Relaxed structures: Sc3Au on amorphous SiO2

The learned potential PET-MAD made the oxide and the electrode by melting and quenching. DFT then relaxed the atoms toward forces of 0.1 eV/Å.

A periodic stack of oxide and electrode (Au13O68Sc40Si34), relaxed in r2SCAN:
155
Lattice="10.5 0 0 0 10.5 0 0 0 25.1334" pbc="T T T"
O 9.117 9.122 0.064
O 4.418 2.356 0.153
Si 2.232 7.759 0.225
O 3.834 8.082 0.175
O 6.556 8.193 0.23
O 1.943 6.158 0.413
O 8.572 3.426 0.46
Si 5.149 8.945 0.593
O 6.807 1.488 0.946
Si 3.192 3.069 0.9
Si 8.05 8.252 0.908
O 8.679 6.773 1.079
O 1.644 8.707 1.428
Si 8.014 2.365 1.564
O 2.238 2.064 1.742
Si 9.74 5.806 1.894
O 9.195 1.325 2.02
O 3.777 4.139 1.998
O 5.185 9.143 2.224
O 7.809 8.925 2.373
O 7.426 3.016 2.895
Si 1.56 9.297 2.945
O 10.146 6.78 3.183
Si 6.438 8.949 3.246
O 0.028 9.834 3.24
O 2.476 0.111 3.325
Si 2.077 1.684 3.294
Si 9.814 0.791 3.406
Si 3.692 4.239 3.605
O 7.247 5.191 3.824
O 0.541 1.816 3.864
O 2.165 8.147 3.9
O 2.866 5.569 4.046
O 2.976 2.793 4.128
O 6.263 7.572 4.075
Si 6.783 3.609 4.294
O 5.095 4.16 4.403
O 6.573 10.076 4.361
O 8.75 1.035 4.643
O 10.062 4.612 4.689
Si 10.004 6.187 4.688
O 6.108 2.041 4.798
Si 7.128 6.425 4.805
Si 2.326 6.872 4.861
Si 7.144 0.836 5.177
O 8.653 6.945 5.286
O 0.827 6.677 5.538
O 7.761 3.559 5.668
Sc 9.788 3.054 5.794
Sc 4.157 2.727 6.178
O 3.17 7.218 6.191
O 6.554 6.089 6.276
O 7.235 0.612 6.761
Sc 4.748 6.148 7.244
Sc 3.19 9.08 7.284
Sc 7.89 7.451 7.477
Sc 7.244 4.074 7.646
Au 2.131 3.81 7.707
Sc 1.258 6.367 7.727
Sc 5.531 0.65 8.22
Sc 8.652 0.88 8.277
Si 5.565 8.427 8.383
Sc 2.128 1.221 8.866
Sc 10.149 3.635 9.052
Sc 4.429 3.742 9.205
Au 9.403 6.337 9.34
Sc 0.408 9.008 9.392
Sc 6.412 6.221 9.962
Sc 3.758 8.602 10.34
Sc 6.982 9.505 10.46
Sc 6.861 2.123 10.589
Au 4.206 1.361 10.972
Au 3.892 5.857 11.148
Sc 1.156 6.288 11.117
Sc 9.765 1.198 11.423
Sc 2.1 3.213 11.431
Sc 8.544 4.581 11.73
Sc 9.017 7.722 11.815
Sc 2.029 10.402 12.093
Sc 5.203 3.973 12.626
Sc 6.028 7.222 12.817
Au 7.964 10.143 12.907
Sc 5.215 10.429 13.243
Au 0.12 3.06 13.362
Sc 2.887 7.655 13.479
Au 2.385 4.9 13.713
Au 0.245 8.739 13.672
Sc 7.72 2.175 13.833
Sc 10.308 5.996 14.023
Sc 3.195 2.228 14.385
Sc 7.25 5.28 14.877
Au 2.531 10.082 14.908
Sc 10.496 0.79 14.968
Sc 8.251 8.698 15.143
Au 5.186 8.243 15.215
Sc 4.402 5.39 15.444
Au 5.665 2.683 15.613
Au 8.992 3.298 15.922
Sc 1.073 4.018 16.015
Sc 4.601 0.216 16.492
Au 9.174 6.234 16.515
Sc 0.871 8.124 16.496
Sc 7.79 1.159 17.131
Sc 6.502 7.363 17.462
Sc 6.724 4.134 17.808
O 1.058 8.217 18.442
O 3.786 10.258 18.449
Si 4.557 8.685 18.744
O 7.591 2.606 18.87
O 6.294 5.988 18.966
O 7.399 0.178 19.092
Si 7.934 9.035 19.132
O 3.114 2.18 19.33
O 5.047 3.977 19.445
Si 2.835 0.586 19.535
O 1.323 0.067 19.574
Si 0.569 9.082 19.692
O 9.479 9.312 19.702
Si 7.134 1.53 19.981
Si 5.57 5.338 20.23
Si 4.335 2.742 20.266
O 4.059 8.527 20.333
O 5.58 1.716 20.391
O 7.215 8.4 20.504
O 3.503 0.44 21.012
O 4.244 5.844 21.054
O 1.01 8.453 21.173
O 7.913 1.388 21.386
O 6.665 4.97 21.402
Si 4.076 9.545 21.598
O 3.8 3.374 21.676
Si 6.855 8.583 22.042
O 5.578 9.601 22.203
Si 3.804 4.885 22.325
O 6.384 7.2 22.714
Si 1.379 8.897 22.685
O 2.966 9.253 22.731
O 8.179 9.1 22.788
Si 7.885 1.838 22.931
Si 6.49 5.612 22.91
O 8.727 3.213 22.978
O 2.376 5.295 22.985
O 0.219 9.949 23.146
O 5.026 5.051 23.417
O 6.359 1.89 23.538
Si 9.22 9.847 23.752
O 8.706 0.857 23.91
O 7.721 5.311 23.916
O 1.377 7.906 23.98
Si 8.914 4.233 24.213
O 10.433 4.866 24.175
Si 1.551 5.047 24.391
Si 5.673 1.4 24.939
O 2.197 3.681 24.945
O 5.116 10.377 24.965

A periodic stack of oxide and electrode (Au13O68Sc40Si34), relaxed in r2SCAN:
155
Lattice="10.5 0 0 0 10.5 0 0 0 26.6029" pbc="T T T"
O 4.31 10.484 0.141
O 1.831 5.593 0.187
O 3.332 3.466 0.607
Si 7.403 7.749 0.809
O 6.024 8.573 0.772
O 8.597 8.785 1.135
O 0.262 7.435 1.208
Si 4.986 9.665 1.338
Si 1.135 6.122 1.549
O 2.308 1.277 1.852
Si 3.136 2.687 2.042
O 7.323 6.593 1.973
Si 9.965 8.619 1.98
O 3.757 8.802 1.964
O 0.224 10.046 1.978
O 0.225 4.921 2.185
O 5.75 0.234 2.279
O 2.245 6.646 2.615
Si 0.979 0.794 2.673
O 0.083 2.169 2.796
O 4.507 2.397 2.828
O 4.824 6.481 2.757
Si 3.567 7.502 2.91
O 2.245 3.601 3.048
Si 0.627 3.676 3.171
Si 6.319 6.88 3.211
Si 5.366 1.201 3.528
O 9.643 8.117 3.482
O 6.431 8.504 3.589
O 1.416 0.236 4.143
O 6.589 1.868 4.338
O 3.541 8.116 4.401
O 4.478 0.236 4.514
O 0.159 4.024 4.666
O 6.644 6.496 4.782
Si 9.623 7.906 5.087
O 8.062 3.968 5.188
Si 6.725 8.124 5.178
Si 4.152 9.343 5.266
O 9.639 6.313 5.433
Si 9.477 4.672 5.595
Si 1.324 10.137 5.64
Si 7.158 2.651 5.689
O 8.207 8.494 5.679
O 0.364 8.802 5.662
O 5.503 8.79 6.023
O 2.85 9.662 6.224
O 8.179 1.636 6.472
O 1.081 0.795 6.713
O 5.957 3.079 6.661
O 9.82 4.252 7.121
Sc 0.519 2.535 7.685
Si 8.481 1.38 8.148
Sc 2.45 10.24 8.375
Sc 5.136 2.911 8.458
Au 10.236 10.039 8.696
Sc 8.598 4.203 8.86
Sc 0.5 7.122 9.13
Au 7.026 1.796 10.094
Sc 8.094 9.512 10.103
Au 3.076 8.057 10.187
Au 0.481 4.263 10.343
Au 6.276 4.789 10.341
Sc 5.86 7.405 10.358
Sc 9.896 1.675 10.534
Sc 2.355 2.198 10.505
Sc 3.314 5.273 10.473
Sc 4.904 10.454 10.597
Au 8.773 6.644 10.663
Sc 0.962 9.444 11.133
Sc 5.148 2.861 11.943
Sc 8.543 4.084 12.091
Sc 0.683 6.298 12.185
Sc 7.482 0.954 12.614
Sc 3.661 7.517 12.897
Au 5.973 9.039 12.874
Sc 8.674 8.382 12.982
Sc 3.116 0.443 13.161
Au 3.472 4.746 13.154
Sc 1.055 3.319 13.374
Sc 6.403 6.156 13.377
Sc 10.398 0.448 13.597
Au 1.24 8.477 13.785
Sc 9.352 5.867 14.694
Sc 5.506 3.714 14.872
Sc 5.748 0.462 14.975
Sc 8.65 2.859 15.063
Sc 2.106 5.759 15.412
Sc 7.042 8.124 15.824
Au 4.75 6.274 15.901
Sc 3.425 8.832 15.886
Sc 3.101 1.873 16.015
Au 0.454 1.061 16.073
Sc 10.463 8.558 16.13
Sc 8.427 0.287 16.96
Au 6.39 2.384 16.986
Sc 7.368 5.17 17.118
Au 10.159 5.867 17.241
Sc 0.724 3.428 17.323
Sc 4.241 4.223 17.98
Sc 1.805 10.237 18.024
Sc 5.17 0.153 18.071
Sc 5.195 7.3 18.338
Sc 1.793 7.111 18.355
Sc 8.591 7.699 18.544
O 0.435 2.835 19.37
O 4.306 5.846 19.647
Si 7.775 5.364 19.884
O 5.142 0.703 20.188
O 0.855 0.113 20.257
O 4.726 3.47 20.358
Si 1.019 1.743 20.524
O 8.61 4.017 20.495
O 0.829 7.748 20.475
Si 10.153 3.717 20.606
O 8.87 6.658 20.588
O 2.558 2.008 20.802
Si 4.164 2.011 20.752
Si 4.988 5.036 20.884
O 0.488 5.074 20.987
O 6.551 5.381 21.041
Si 10.373 6.553 21.203
Si 0.785 9.255 21.219
O 0.046 2.472 21.616
Si 5.354 0.161 21.773
O 4.61 9.234 21.987
O 9.838 9.283 21.973
O 4.522 1.487 22.282
O 2.006 9.303 22.264
O 4.339 5.123 22.374
O 6.788 0.136 22.521
O 10.466 6.957 22.792
Si 3.38 8.827 22.989
O 3.297 7.258 23.347
Si 9.588 8.258 23.252
O 8.108 7.643 23.424
Si 4.231 5.98 23.747
O 0.523 1.158 23.781
Si 6.869 0.123 24.166
O 5.69 6.602 24.163
O 3.642 9.613 24.358
Si 6.934 7.566 24.544
O 10.057 9.171 24.525
O 8.358 0.63 24.603
Si 9.96 0.303 24.741
O 5.6 0.971 24.734
O 6.527 9.128 24.692
O 3.575 5.045 24.927
O 2.91 1.421 25.11
Si 1.34 1.787 25.096
Si 4.14 0.388 25.217
O 1.427 3.396 25.359
Si 2.577 4.361 26.049
O 7.564 7.065 25.953
O 0.248 0.942 26.065

A periodic stack of oxide and electrode (Au13O68Sc40Si34), relaxed in r2SCAN:
155
Lattice="10.5 0 0 0 10.5 0 0 0 26.5386" pbc="T T T"
Si 2.493 5.252 0.104
O 0.328 1.824 0.478
O 0.926 5.367 0.555
Si 1.157 9.316 0.594
Si 10.375 6.606 0.668
O 0.784 7.857 1.109
Si 3.408 2.711 1.222
O 3.335 4.342 1.161
O 5.891 8.208 1.494
O 4.824 2.098 1.712
O 9.245 6.532 1.82
O 1.343 10.317 1.846
Si 0.874 1.37 1.946
O 2.21 2.238 2.224
O 6.543 0.066 2.502
Si 5.663 1.391 2.906
Si 6.341 8.967 2.869
O 10.188 1.516 3.043
Si 8.847 7.017 3.313
O 7.747 8.225 3.317
O 6.579 2.559 3.587
O 4.649 0.891 4.042
O 8.282 5.667 4.006
O 5.172 8.895 4.016
O 10.196 7.379 4.194
Si 9.825 1.906 4.582
O 9.916 3.538 4.62
O 3.924 4.47 4.811
Si 4.367 10.036 4.925
O 2.688 10.077 4.936
Si 8.898 4.693 5.133
O 8.305 1.573 5.167
Si 6.984 2.61 5.164
O 1.707 5.908 5.36
O 0.467 1.146 5.456
Si 0.341 6.784 5.567
O 2.901 2.114 5.745
Si 2.01 0.757 5.837
O 7.617 3.972 5.784
Si 4.063 3.212 5.885
Si 3.201 5.509 5.894
O 5.559 2.574 6
O 9.757 5.632 6.159
O 3.909 6.819 6.454
O 4.796 10.125 6.453
O 0.37 7.758 6.823
O 3.451 4.262 7.077
O 1.965 0.326 7.42
Si 3.562 7.455 8.056
Sc 0.906 9.117 8.261
Sc 4.079 10.026 8.349
Sc 10.386 6.013 8.356
Sc 1.334 1.804 8.902
Sc 3.431 4.607 9.234
Sc 8.472 3.068 9.372
Sc 5.424 7.108 10.207
Au 6.114 4.371 10.28
Sc 2.241 7.2 10.296
Au 10.057 7.912 10.403
Au 9.921 1.044 10.614
Sc 5.432 1.787 10.784
Sc 0.481 4.394 10.807
Sc 8.339 5.815 10.841
Sc 7.912 9.622 10.785
Au 2.816 2.52 11.005
Au 5.102 9.608 11.137
Sc 2.041 10.197 11.333
Sc 8.175 2.288 12.45
Sc 2.987 4.898 12.631
Sc 0.484 7.009 12.851
Sc 0.753 2.211 12.968
Sc 5.928 4.359 13.07
Sc 3.865 8.023 13.088
Au 9.028 4.733 13.286
Sc 7.288 7.394 13.25
Sc 6.431 10.387 13.524
Sc 3.779 1.625 13.59
Sc 9.542 9.916 13.832
Au 1.902 9.866 14.03
Au 5.16 6.734 15.084
Au 9.466 7.111 15.124
Sc 0.569 4.711 15.157
Sc 9.168 2.444 15.446
Sc 6.079 2.172 15.574
Sc 3.656 4.352 15.725
Sc 1.962 7.578 15.718
Sc 7.501 5.149 15.759
Sc 4.36 9.731 15.91
Sc 1.484 1.283 16.003
Sc 7.334 8.313 16.504
Si 7.923 0.436 16.603
Au 10.313 9.368 16.577
Au 3.874 1.749 17.216
Au 2.286 5.737 17.733
Sc 10.049 6.668 17.806
Sc 4.61 7.276 17.776
Sc 1.003 3.365 18.079
Sc 7.932 2.929 18.18
Au 7.044 5.812 18.268
Sc 2.149 9.725 18.269
Sc 5.92 0.205 18.471
Sc 9.894 0.561 18.601
Sc 4.617 3.969 18.742
O 9.784 2.657 19.482
O 6.969 1.767 19.682
O 0.533 9.809 19.858
O 4.774 3.076 20.478
O 0.049 7.238 20.476
O 0.652 4.565 20.637
O 5.154 0.339 20.673
Si 5.817 1.927 20.808
Si 10.082 3.314 20.926
Si 0.078 8.82 21.041
Si 0.748 6.036 21.37
O 9.11 9.194 21.653
O 8.869 3.992 21.797
O 2.249 6.526 21.77
O 3.849 8.708 21.759
O 0.247 2.179 21.893
Si 5.017 9.817 21.963
O 1.207 8.843 22.226
O 6.459 9.085 22.17
O 6.329 2.011 22.361
Si 2.567 7.977 22.464
O 10.369 5.903 22.739
Si 7.964 9.113 22.804
O 4.602 0.287 23.208
Si 9.348 4.716 23.196
Si 0.517 2.323 23.491
Si 5.401 1.656 23.648
O 2.088 2.475 23.72
O 8.216 7.828 23.738
O 8.037 10.401 23.777
O 10.187 3.61 24.029
O 2.85 7.79 24.036
O 4.516 2.934 24.055
O 8.192 5.305 24.145
O 0.083 1.069 24.381
Si 3.104 3.039 24.821
Si 8.259 6.738 24.922
O 6.191 1.286 24.998
Si 7.449 0.328 25.229
O 2.645 4.543 25.188
Si 3.326 8.031 25.558
O 4.885 8.41 25.563
O 9.638 6.799 25.777
Si 10.103 0.896 25.907
O 7.013 6.927 25.94
O 8.536 1.208 26.013
O 7.139 9.534 26.129
O 3.159 2.201 26.224
O 2.492 9.244 26.225
O 10.405 9.847 26.255
Si 6.22 8.252 26.449
O 3.136 6.715 26.475

A periodic stack of oxide and electrode (Au13O68Sc40Si34), relaxed in r2SCAN:
155
Lattice="10.5 0 0 0 10.5 0 0 0 25.7917" pbc="T T T"
Si 1.575 2.055 0.002
Si 7.546 3.811 0.447
O 6.244 4.765 0.39
O 3.512 8.458 0.439
O 0.314 2.692 0.821
Si 4.708 5.085 0.801
O 2.835 1.948 0.995
O 7.115 2.396 1.104
O 8.779 4.381 1.334
O 8.436 8.765 1.405
O 0.778 5.148 1.658
O 4.605 6.435 1.668
Si 10.262 3.895 1.752
O 4.214 3.958 1.841
Si 3.635 7.698 1.893
Si 3.728 2.484 2.217
O 2.148 7.271 2.366
O 5.046 1.573 2.468
Si 6.568 2.107 2.579
Si 0.907 6.342 2.754
O 10.017 7.16 2.781
Si 9.245 8.582 2.791
O 10.362 9.739 3.036
O 4.296 8.581 3.053
O 7.508 0.997 3.301
O 10.22 3.471 3.349
O 6.625 3.501 3.494
O 2.899 2.541 3.6
O 8.165 8.747 3.995
O 1.101 5.557 4.179
O 1.45 0.632 4.611
Si 4.543 8.717 4.649
Si 0.227 10.085 4.594
Si 0.331 4.215 4.657
Si 8.008 0.953 4.846
O 4.524 10.321 4.872
Si 2.271 1.956 4.962
Si 6.794 3.355 5.103
O 5.952 8.066 5.143
O 9.434 0.368 5.208
O 8.141 2.492 5.342
O 8.224 6.594 5.304
Si 7.552 8.071 5.339
O 1.292 3.182 5.519
O 3.396 7.962 5.489
O 0.4 8.766 5.462
O 5.532 2.486 5.608
O 6.801 0.344 5.764
Si 5.052 0.924 5.933
O 9.803 4.612 5.86
O 3.36 1.644 6.124
O 7.071 4.544 6.188
Si 8.502 5.511 6.497
O 7.989 8.673 6.816
Si 3.009 7.519 7.06
Sc 10.279 8.295 7.25
O 5.073 0.47 7.526
Sc 7.212 0.007 7.827
Sc 0.522 4.089 7.825
Sc 3.429 1.748 8.238
Sc 7.335 3.539 8.241
Sc 4.337 5.12 8.823
Au 9.148 5.81 8.79
Au 1.73 9.683 8.775
Sc 7.252 7.737 8.893
Sc 10.208 1.04 9.143
Sc 4.525 9.412 9.125
Sc 2.071 6.975 9.264
Au 2.19 3.622 9.902
Au 6.567 5.023 10.421
Sc 10.095 8.65 10.434
Sc 5.467 2.432 10.775
Sc 8.778 3.186 10.785
Sc 2.333 0.85 10.927
Sc 7.586 10.282 10.924
Sc 0.133 5.559 11.042
Au 4.985 7.415 11.04
Au 10.211 0.619 11.899
Sc 3.394 5.182 11.916
Sc 7.678 7.098 11.986
Sc 2.306 8.295 12.133
Sc 4.846 10.117 12.277
Sc 1.011 2.987 12.849
Au 3.784 2.538 12.934
Au 8.992 4.636 13.237
Sc 6.204 4.474 13.417
Sc 8.408 1.972 13.721
Sc 10.119 9.028 13.714
Sc 0.817 6.204 13.856
Sc 4.814 7.278 13.856
Sc 2.375 0.3 14.133
Sc 7.214 9.488 14.404
Sc 5.277 1.739 15.006
Sc 8.185 6.62 15.148
Sc 3.189 4.515 15.192
Au 0.059 0.981 15.281
Au 4.547 9.486 15.339
Sc 10.392 3.889 15.675
Sc 2.302 8.021 15.812
Au 7.723 1.013 16.268
Sc 7.246 3.825 16.509
Au 0.092 6.593 16.59
Sc 5.377 6.26 16.671
Sc 9.531 9.272 16.764
Sc 1.989 1.75 17.302
Sc 6.311 9.335 17.418
Au 4.718 1.148 17.464
Si 4.403 3.614 17.468
Sc 2.012 5.274 18.018
Sc 8.46 6.431 18.343
O 7.26 4.772 18.402
O 1.321 1.96 19.108
O 4.863 3.959 19.136
Si 6.375 4.139 19.633
O 1.412 4.58 19.701
O 7.121 2.76 20.089
Si 0.889 3.126 20.128
O 9.732 3.224 20.198
O 8.907 0.779 20.755
Si 8.519 2.367 20.807
O 6.417 5.266 20.83
O 8.535 6.864 20.796
O 10.437 9.009 20.776
Si 9.576 7.872 21.602
O 1.376 2.771 21.671
Si 9.683 10.22 21.672
Si 7.333 6.173 21.773
O 8.301 2.688 22.376
O 8.718 9.066 22.371
O 6.586 7.398 22.513
O 10.385 6.966 22.659
O 0.071 0.369 22.873
O 8.047 5.288 22.897
O 2.374 4.828 22.978
Si 1.334 3.579 23.058
Si 8.721 3.888 23.351
O 10.315 4.069 23.358
O 3.169 7.193 23.81
O 4.895 9.15 23.827
Si 6.225 8.155 23.901
Si 0.254 7.293 24.222
O 0.981 8.745 24.193
Si 2.63 5.746 24.273
O 1.837 2.85 24.418
Si 0.353 10.224 24.358
O 7.324 8.921 24.748
O 8.127 3.516 24.783
Si 4.113 8.064 24.78
O 1.161 6.135 24.874
O 5.476 7.126 24.939
O 9.431 7.443 25.139
O 9.492 10.122 25.209
O 1.348 0.555 25.279
O 3.628 5.092 25.367
Si 8.661 8.802 25.606

A periodic stack of oxide and electrode (Au13O68Sc40Si34), relaxed in r2SCAN:
155
Lattice="10.5 0 0 0 10.5 0 0 0 26.4262" pbc="T T T"
O 1.631 1.654 0.302
Si 0.961 5.93 0.316
Si 0.711 3.004 0.402
O 7.325 9.96 0.61
O 4.99 7.978 0.8
O 1.206 4.44 0.921
O 1.035 9.619 0.878
O 9.975 2.654 1.398
Si 5.711 5.097 1.352
O 6.973 6.192 1.43
O 0.688 7.026 1.471
O 4.284 5.76 1.759
Si 1.283 8.442 1.985
Si 4.27 7.375 2.116
Si 7.575 10.127 2.199
O 2.839 8.112 2.286
O 9.153 0.006 2.382
O 6.337 4.241 2.624
O 8.987 4.797 2.605
O 6.543 0.776 2.749
Si 9.684 3.368 2.807
Si 7.523 5.4 2.762
O 7.369 8.804 3.103
O 0.529 8.959 3.341
O 5.102 7.601 3.476
O 0.586 3.646 3.579
Si 10.218 10.346 3.592
O 8.883 2.333 3.728
O 0.85 1.017 3.791
O 7.407 6.343 4.039
Si 6.602 7.781 4.112
Si 5.954 1.168 4.209
O 4.678 2.192 4.315
Si 0.866 2.439 4.605
O 5.46 10.312 4.941
O 9.324 0.013 4.986
O 7.094 1.828 5.151
Si 8.726 1.599 5.251
O 2.246 2.771 5.297
Si 3.729 2.269 5.638
O 6.644 8.076 5.673
O 10.186 2.429 5.778
O 3.589 0.819 6.351
Si 4.875 10.267 6.503
O 4.176 3.379 6.729
O 8.544 1.244 6.966
O 6.013 0.649 7.424
Sc 5.776 4.263 7.527
Sc 5.99 7.863 7.476
Sc 9.545 9.928 7.494
Si 7.201 1.785 7.997
Sc 9.848 2.779 7.952
Sc 2.72 3.792 8.25
Au 0.374 7.521 8.354
Sc 2.855 8.893 8.433
Au 3.868 6.279 8.613
Au 6.733 6.046 9.347
Au 7.971 8.719 9.417
Sc 5.754 10.432 9.436
Sc 1.334 1.42 9.793
Sc 7.309 3.375 9.982
Au 4.085 2.054 10.063
Sc 0.259 9.125 10.437
Sc 8.632 0.807 10.461
Au 10.395 3.755 10.496
Sc 1.726 6.199 10.575
Sc 9.077 6.249 10.643
Sc 4.579 4.558 10.761
Sc 4.636 7.694 10.788
Sc 3.283 10.349 11.489
Sc 7.211 8.781 12.12
Sc 2.015 3.487 12.238
Au 6.739 5.471 12.153
Sc 5.943 1.336 12.275
Sc 8.718 3.299 12.688
Au 9.666 8.066 12.791
Sc 0.299 0.758 12.971
Sc 1.772 8.497 13.262
Sc 4.009 6.285 13.368
Sc 10.426 5.647 13.924
Sc 5.729 3.727 14.112
Sc 4.897 9.397 14.229
Sc 3.103 1.466 14.286
Sc 7.897 0.39 14.481
Sc 7.211 6.615 14.502
Au 0.456 3.074 14.605
Au 1.996 7.046 15.503
Sc 2.791 4.323 15.568
Sc 9.723 8.364 15.584
Au 0.041 0.422 15.737
Sc 8.388 3.239 15.863
Au 6.881 8.838 16.228
Sc 2.377 9.712 16.222
Sc 5.522 1.424 16.315
Sc 4.572 7.03 16.434
Au 5.235 4.324 16.748
Sc 0.536 5.577 17.349
Sc 0.97 2.414 17.391
Sc 8.49 0.509 17.49
Sc 7.447 5.875 17.504
Si 9.16 3.613 18.287
Sc 3.037 4.291 18.734
O 1.742 6.019 19.03
O 1.965 2.456 19.254
O 7.086 5.802 19.363
O 8.873 3.853 19.943
Si 7.784 4.924 20.498
O 0.14 0.845 20.585
Si 1.642 1.616 20.605
Si 1.924 6.468 20.574
O 2.626 0.283 20.654
O 2.565 7.984 20.772
O 9.563 8.473 20.927
O 2.906 5.145 21.003
O 6.679 4.071 21.323
Si 10.037 9.998 21.398
O 8.514 5.992 21.472
O 0.596 6.387 21.469
Si 2.389 9.435 21.54
O 1.922 2.748 21.822
Si 9.649 7.061 21.806
O 8.651 0.017 22.028
O 4.4 3.267 22.239
Si 2.955 3.989 22.213
O 0.887 9.557 22.194
O 6.587 1.67 22.53
Si 6.012 3.209 22.486
O 3.31 9.591 22.857
Si 7.904 0.925 23.129
O 9.494 7.25 23.407
O 9 2.037 23.581
O 2.729 4.919 23.558
O 6.307 3.883 23.903
O 2.135 7.589 23.91
Si 2.589 9.141 24.246
O 7.615 0.029 24.444
Si 2.917 6.265 24.48
O 4.468 6.691 24.762
O 1.464 10.166 24.805
Si 9.046 6.801 24.905
O 7.847 5.693 24.98
O 6.262 8.507 25.036
Si 9.321 2.253 25.146
O 0.109 3.219 25.328
Si 7.057 4.292 25.253
O 3.709 9.135 25.393
Si 4.867 8.033 25.625
O 8.724 8.24 25.605
Si 7.534 9.344 25.557
O 8.028 3.063 25.742
O 10.275 6.089 25.671
O 9.843 0.818 25.82
O 2.359 6.125 25.976
Si 0.869 0.286 26.187
O 5.834 4.41 26.335

A periodic stack of oxide and electrode (Au13O68Sc40Si34), relaxed in r2SCAN:
155
Lattice="10.5 0 0 0 10.5 0 0 0 24.4622" pbc="T T T"
Si 6.495 4.941 0.327
Si 3.652 5.893 0.425
O 8.913 2.747 0.548
O 5.269 9.524 0.475
O 7.848 10.003 0.624
O 2.792 4.531 0.682
Si 3.945 10.476 0.704
O 5.165 5.631 0.838
Si 0.138 7.169 0.86
O 9.024 7.235 0.939
O 0.478 5.592 0.962
O 2.803 9.554 1.357
O 0.772 2.985 1.516
O 7.601 4.961 1.515
O 3.132 6.981 1.468
Si 1.442 4.464 1.598
O 4.053 1.232 1.7
Si 9.788 2.43 1.895
Si 8.196 6.373 2.034
Si 8.248 0.07 2.106
O 9.713 0.793 2.064
O 0.862 8.003 2.058
Si 2.468 8.231 2.205
O 7.246 1.271 2.528
O 6.927 7.251 2.505
O 5.446 3.155 2.836
Si 4.229 2.046 3.065
O 9.247 3.151 3.241
O 1.694 4.798 3.164
O 9.24 6.205 3.258
O 8.123 9.438 3.26
Si 6.45 2.117 3.633
O 2.855 2.553 3.691
O 3.03 8.316 3.726
Si 7.083 8.273 3.748
O 5.629 8.864 4.071
O 5.159 1.228 4.183
Si 2.384 3.963 4.387
Si 4.249 8.396 4.806
O 7.29 2.66 4.909
Si 8.977 3.115 4.918
O 3.674 4.795 4.867
Si 9.003 6.362 4.854
O 7.75 7.419 4.985
O 8.901 4.788 5.35
O 1.34 3.638 5.586
O 4.665 7.031 5.612
O 10.239 6.896 5.756
O 3.929 9.377 6.038
Si 4.144 5.532 6.305
Sc 0.261 1.947 6.742
Sc 0.334 5.08 6.704
Sc 6.273 2.197 7.045
Sc 0.368 8.213 7.331
Sc 3.138 0.158 7.353
Sc 4.898 8.107 7.671
Au 5.916 4.783 7.857
Au 2.52 6.425 7.969
Sc 3.288 3.683 8.262
Sc 8.266 0.162 8.601
Sc 7.864 6.804 8.73
Au 0.708 0.033 8.778
Au 5.289 0.251 8.976
Sc 8.582 3.518 9.143
Au 0.838 2.998 9.19
Sc 0.371 5.767 9.625
Sc 2.573 8.357 9.927
Sc 5.779 2.687 10.329
Sc 5.067 5.866 10.269
Sc 2.899 1.041 10.486
Sc 9.684 8.752 10.592
Sc 6.27 8.71 10.838
Au 7.559 0.706 11.162
Sc 10.25 1.372 11.332
Sc 2.503 4.195 11.353
Sc 8.134 5.961 11.677
Au 10.169 4.096 11.773
Sc 0.645 6.639 12.641
Au 4.646 3.168 12.764
Sc 3.7 7.809 12.813
Sc 5.258 0.37 13.024
Sc 7.649 2.827 13.018
Sc 1.212 9.665 13.003
Sc 8.507 10.03 13.532
Sc 2.312 1.979 13.592
Sc 5.756 5.508 13.735
Au 6.166 8.242 14.001
Sc 10.333 3.956 14.59
Sc 2.778 4.926 14.552
Sc 8.674 7.049 14.764
Au 0.119 1.016 14.919
Au 1.467 7.511 15.105
Au 7.737 4.339 15.343
Sc 5.223 2.712 15.409
Sc 3.119 10.156 15.444
Sc 4.105 7.416 15.868
Sc 10.295 9.226 16.236
Sc 8.468 1.835 16.292
Sc 6.69 9.555 16.342
Sc 1.818 2.537 16.609
Au 3.909 4.785 16.907
Sc 6.644 6.168 16.993
Sc 1.072 5.697 17.158
O 7.155 0.705 17.662
O 9.198 1.639 18.669
O 1.571 1.735 18.92
Si 6.728 8.283 18.908
Si 7.606 1.285 19.093
O 6.437 6.584 19.131
O 4.272 2.236 19.345
O 6.857 2.693 19.399
O 1.196 5.607 19.464
Si 0.018 1.854 19.575
Si 2.848 1.932 20.021
O 5.712 9.159 20.008
Si 5.467 3.007 20.151
O 10.38 3.349 20.215
O 5.195 4.593 20.176
O 7.948 8.427 20.167
O 7.526 0.48 20.495
Si 6.162 5.833 20.546
Si 1.135 4.291 20.565
O 0.028 0.71 20.688
O 2.396 3.307 20.773
Si 1.475 6.617 20.805
O 3.031 6.945 20.81
O 3.067 0.709 21.036
Si 7.008 9.492 20.974
O 7.537 5.239 21.17
O 0.612 7.909 21.173
O 5.466 6.85 21.599
O 5.438 2.502 21.697
O 1.108 5.346 21.8
Si 3.994 7.326 22.061
Si 0.039 0.37 22.265
O 3.772 8.913 22.306
O 9.043 6.999 22.372
Si 2.995 10.328 22.399
O 7.898 2.389 22.55
Si 10.179 8.099 22.52
O 9.543 9.609 22.52
Si 8.309 5.603 22.553
O 6.801 9.393 22.598
O 1.422 10.169 22.672
O 10.337 1.782 23.035
Si 6.356 2.399 23.017
O 9.337 4.415 23.001
Si 9.17 2.853 23.424
O 3.564 6.475 23.371
O 7.159 5.857 23.643
O 3.524 0.578 23.718
O 6.124 1.057 23.821
O 0.534 7.785 23.867
O 6.1 3.547 24.106
Si 6.566 10.043 24.083
